Relaxed surfaces of Y3GaS2 (C2/m)

Miller indices refer to the conventional cell with roughly a = 6.9 Å, b = 12.0 Å, c = 6.9 Å, beta = 109.5°. A slab's termination, or an adsorbate's site, needn't be the most stable one. Unless it was free, the lattice is the bulk crystal's, which may come from another functional.

A (131) slab (8 Ga, 16 S and 24 Y atoms), relaxed in r2SCAN:
48
Lattice="9.0006 0 0 3.6875 10.7113 0 0 0 23.8652" pbc="T T F"
Ga 9.541 5.693 7.44
Ga 2.194 2.333 7.451
S 4.117 7.618 7.603
S 7.768 9.387 7.589
S 7.537 0.403 7.664
S 5.859 3.969 7.679
Y 4.883 1.338 7.82
Y 8.452 3.054 7.83
Y 6.812 6.704 7.759
Y 10.401 8.432 7.832
Y 5.033 10.263 7.758
Y 3.295 4.974 7.875
Y 9.466 5.783 10.449
Y 7.649 0.43 10.52
S 4.972 1.338 10.507
Y 2.24 2.234 10.474
S 8.557 3.11 10.531
Y 5.878 4.018 10.528
Ga 6.791 6.701 10.513
Y 4.113 7.597 10.523
S 10.415 8.46 10.548
Y 7.73 9.375 10.515
Ga 5.041 10.27 10.513
S 3.162 4.921 10.606
S 2.273 2.251 13.318
Y 8.575 3.114 13.342
S 9.527 5.79 13.259
Y 6.81 6.694 13.337
S 4.131 7.601 13.334
Y 5.039 10.282 13.345
Ga 7.647 0.442 13.352
Y 4.958 1.336 13.35
Ga 5.897 4.01 13.352
Y 3.222 4.928 13.416
Y 10.448 8.478 13.392
S 7.716 9.373 13.358
Y 2.287 2.279 16.033
Y 9.393 5.737 15.99
Y 4.236 7.657 16.035
Y 7.805 9.373 16.045
Y 7.655 0.449 16.107
Y 5.876 4.007 16.107
S 6.829 6.742 16.187
S 5.151 10.309 16.201
S 4.92 1.324 16.277
S 8.571 3.093 16.262
Ga 3.147 5.018 16.425
Ga 10.494 8.378 16.414

A (10-1) slab (8 Ga, 16 S and 24 Y atoms), relaxed in r2SCAN:
48
Lattice="8.0675 0 0 0 11.9711 0 0 0 23.8178" pbc="T T F"
Ga 8.028 1.933 7.441
Ga 8.028 10.038 7.441
S 4.037 5.986 7.574
S 7.956 5.986 7.569
S 4.011 2.004 7.653
Y 1.971 4.01 7.74
Y 1.971 7.961 7.74
S 4.011 9.967 7.653
Y 2.06 0 7.802
Y 5.926 0 7.81
Y 6.024 3.973 7.82
Y 6.024 7.998 7.82
S 1.966 0 10.502
S 5.985 0 10.519
Y 3.97 2.003 10.499
Y 8.027 1.992 10.452
Ga 1.956 3.987 10.498
S 5.998 4.018 10.53
Y 3.968 5.986 10.496
Y 8.015 5.986 10.489
Ga 1.956 7.984 10.498
S 5.998 7.953 10.53
Y 3.97 9.968 10.499
Y 8.027 9.98 10.452
Y 1.945 0 13.322
Y 5.965 0 13.329
Ga 3.958 1.998 13.32
S 7.983 1.968 13.288
Y 1.943 3.982 13.319
S 3.947 5.986 13.316
S 7.996 5.986 13.299
Y 1.943 7.989 13.319
Ga 3.958 9.973 13.32
S 7.983 10.004 13.288
Y 5.954 3.994 13.366
Y 5.954 7.977 13.366
Y 7.957 2.012 15.997
Y 3.854 5.986 16.016
Y 8.055 5.986 16.007
Y 7.957 9.959 15.997
Y 3.943 1.976 16.078
Y 3.943 9.995 16.078
S 1.876 0 16.244
S 6.025 0 16.248
S 1.902 3.982 16.164
S 1.902 7.989 16.164
Ga 5.953 4.053 16.377
Ga 5.953 7.919 16.377
